Relaxed structures from a DFT study of atomic H adsorbed on hydroxylated monoclinic ZrO2(001), with 7.5 bridging OH per nm²

They can include metastable forms and reference structures, such as a clean host or a free molecule. Learned potentials proposed many of the starting structures, and made any amorphous part.

A slab (H17O72Zr32, net moment 1 μB), relaxed in r2SCAN+rVV10 with the first 36 atoms held:
121
Lattice="10.2553 0 0 0 10.4642 0 0 0 29" pbc="T T F"
H 3.344 1.965 5.001
H 8.471 1.965 5.001
H 3.344 7.197 5
H 8.47 7.197 5.002
O 3.894 1.322 5.456
O 9.021 1.323 5.457
O 3.893 6.554 5.456
O 9.021 6.554 5.457
H 0.603 0.282 5.557
H 5.73 0.278 5.562
H 0.602 5.511 5.561
H 5.73 5.51 5.561
O 4.349 3.903 5.783
O 9.478 3.904 5.783
O 4.349 9.136 5.783
O 9.477 9.136 5.783
O 1.222 0.825 6.076
O 6.349 0.824 6.078
O 1.222 6.057 6.077
O 6.349 6.056 6.077
Zr 3.026 5.014 6.702
Zr 8.153 5.014 6.702
Zr 3.026 10.246 6.702
Zr 8.154 10.246 6.702
Zr 5.121 2.435 6.93
Zr 10.249 2.435 6.93
Zr 5.122 7.667 6.93
Zr 10.249 7.667 6.93
O 1.74 3.493 7.247
O 6.868 3.492 7.246
O 1.74 8.725 7.247
O 6.868 8.724 7.247
O 3.649 1.244 8.036
O 8.777 1.244 8.037
O 3.649 6.476 8.036
O 8.777 6.476 8.037
O 4.068 3.926 8.337
O 9.201 3.925 8.335
O 4.069 9.154 8.335
O 9.194 9.155 8.339
O 0.861 1.636 8.843
O 5.986 1.636 8.848
O 0.868 6.865 8.844
O 5.991 6.868 8.83
Zr 2.492 2.808 9.238
Zr 7.625 2.797 9.234
Zr 2.5 8.031 9.247
Zr 7.621 8.028 9.238
Zr 4.756 0.214 9.671
Zr 9.878 0.225 9.674
Zr 4.763 5.459 9.678
Zr 9.894 5.455 9.676
O 1.318 4.286 10.01
O 6.441 4.282 9.98
O 1.294 9.5 9.999
O 6.438 9.514 9.991
O 3.183 1.336 10.621
O 8.307 1.333 10.626
O 8.325 6.569 10.624
O 3.181 6.56 10.664
O 3.671 3.883 10.919
O 8.792 3.876 10.91
O 3.646 9.092 10.911
O 8.779 9.107 10.925
O 5.572 6.188 11.53
O 0.404 0.94 11.551
O 5.511 0.912 11.573
O 0.403 6.183 11.573
Zr 2.103 10.239 11.847
Zr 2.107 5.016 11.894
Zr 7.217 4.996 11.854
Zr 7.201 10.216 11.875
Zr 4.344 2.43 12.293
Zr 9.477 2.427 12.299
Zr 9.452 7.652 12.306
Zr 4.316 7.606 12.358
O 0.871 3.561 12.693
O 6.003 3.553 12.67
O 0.836 8.843 12.722
O 5.989 8.774 12.692
O 2.762 1.305 13.213
O 7.889 1.305 13.218
O 7.872 6.536 13.221
O 2.589 6.572 13.35
O 3.199 3.933 13.502
O 8.339 3.988 13.492
O 3.204 9.243 13.471
O 8.323 9.228 13.504
O 5.073 1.784 14.334
O 10.197 1.759 14.321
O 5.025 7.049 14.376
O 10.161 7.035 14.355
Zr 1.668 8.104 14.547
Zr 1.702 2.784 14.6
Zr 6.864 2.769 14.588
Zr 6.84 8.03 14.603
Zr 3.802 0.241 14.829
Zr 3.875 5.404 14.775
Zr 8.911 5.459 14.843
Zr 8.929 0.219 14.856
O 0.476 4.418 15.414
O 5.68 4.462 15.354
O 5.626 9.675 15.431
O 0.509 9.709 15.481
O 2.445 1.285 15.779
O 7.587 1.303 15.784
H 6.293 5.082 15.805
O 7.545 6.529 15.777
H 1.109 5.012 15.853
O 2.341 6.481 15.882
H 1.144 10.348 15.869
H 6.248 10.267 15.896
O 3.005 9.05 16.036
O 2.954 3.89 16.068
O 8.082 3.883 16.07
O 8.084 9.109 16.074
H 3.764 8.493 16.243
H 3.483 3.231 16.526
H 8.656 3.244 16.501
H 8.624 8.461 16.532
H 2.432 6.597 16.832

A slab (H17O72Zr32, net moment 1 μB), relaxed in r2SCAN+rVV10 with the first 36 atoms held:
121
Lattice="10.2553 0 0 0 10.4642 0 0 0 29" pbc="T T F"
H 3.344 1.965 5.001
H 8.471 1.965 5.001
H 3.344 7.197 5
H 8.47 7.197 5.002
O 3.894 1.322 5.456
O 9.021 1.323 5.457
O 3.893 6.554 5.456
O 9.021 6.554 5.457
H 0.603 0.282 5.557
H 5.73 0.278 5.562
H 0.602 5.511 5.561
H 5.73 5.51 5.561
O 4.349 3.903 5.783
O 9.478 3.904 5.783
O 4.349 9.136 5.783
O 9.477 9.136 5.783
O 1.222 0.825 6.076
O 6.349 0.824 6.078
O 1.222 6.057 6.077
O 6.349 6.056 6.077
Zr 3.026 5.014 6.702
Zr 8.153 5.014 6.702
Zr 3.026 10.246 6.702
Zr 8.154 10.246 6.702
Zr 5.121 2.435 6.93
Zr 10.249 2.435 6.93
Zr 5.122 7.667 6.93
Zr 10.249 7.667 6.93
O 1.74 3.493 7.247
O 6.868 3.492 7.246
O 1.74 8.725 7.247
O 6.868 8.724 7.247
O 3.649 1.244 8.036
O 8.777 1.244 8.037
O 3.649 6.476 8.036
O 8.777 6.476 8.037
O 4.07 3.925 8.336
O 9.201 3.924 8.337
O 4.071 9.154 8.333
O 9.197 9.157 8.337
O 0.861 1.636 8.844
O 0.866 6.864 8.842
O 5.986 6.876 8.845
O 5.984 1.643 8.853
Zr 2.494 2.803 9.236
Zr 7.625 2.799 9.239
Zr 2.497 8.032 9.242
Zr 7.624 8.032 9.24
Zr 4.756 0.213 9.67
Zr 9.876 0.226 9.675
Zr 4.761 5.456 9.678
Zr 9.887 5.455 9.677
O 1.309 4.274 10.014
O 6.448 4.29 9.984
O 1.3 9.513 9.997
O 6.445 9.522 9.989
O 3.187 1.337 10.623
O 8.308 1.337 10.632
O 3.184 6.567 10.645
O 8.318 6.568 10.63
O 3.668 3.878 10.918
O 8.797 3.877 10.924
O 3.656 9.102 10.904
O 8.788 9.105 10.923
O 0.402 0.95 11.564
O 5.509 0.904 11.581
O 0.406 6.181 11.561
O 5.535 6.156 11.567
Zr 2.094 10.24 11.849
Zr 2.094 5.009 11.877
Zr 7.215 4.994 11.865
Zr 7.212 10.217 11.873
Zr 4.349 2.424 12.289
Zr 9.471 2.431 12.316
Zr 4.317 7.636 12.328
Zr 9.447 7.641 12.31
O 6.009 3.536 12.671
O 0.857 8.808 12.704
O 6 8.768 12.687
O 0.853 3.601 12.753
O 2.759 1.318 13.218
O 7.891 1.304 13.226
O 7.859 6.529 13.235
O 2.66 6.543 13.297
O 3.216 3.965 13.512
O 8.325 3.982 13.518
O 8.331 9.224 13.505
O 3.215 9.251 13.462
O 10.213 1.744 14.329
O 5.064 1.776 14.339
O 10.184 6.978 14.345
O 5.026 7.022 14.36
Zr 1.681 8.079 14.543
Zr 1.728 2.753 14.594
Zr 6.842 2.769 14.595
Zr 6.833 8.023 14.601
Zr 3.815 0.211 14.837
Zr 3.831 5.424 14.803
Zr 8.928 0.213 14.857
Zr 8.896 5.453 14.864
O 5.63 4.449 15.371
O 5.642 9.685 15.429
O 0.453 4.384 15.537
O 0.496 9.681 15.458
O 2.458 1.285 15.784
O 7.594 1.312 15.796
H 6.25 5.061 15.821
O 7.534 6.515 15.786
O 2.366 6.503 15.906
H 1.134 10.29 15.88
H 6.267 10.279 15.888
O 2.989 9.051 16.014
O 2.926 3.899 16.094
O 8.04 3.886 16.11
H 1.707 5.815 16.098
O 8.085 9.098 16.073
H 8.516 3.16 16.523
H 3.515 3.265 16.515
H 0.52 4.193 16.481
H 3.54 8.457 16.529
H 8.634 8.458 16.533
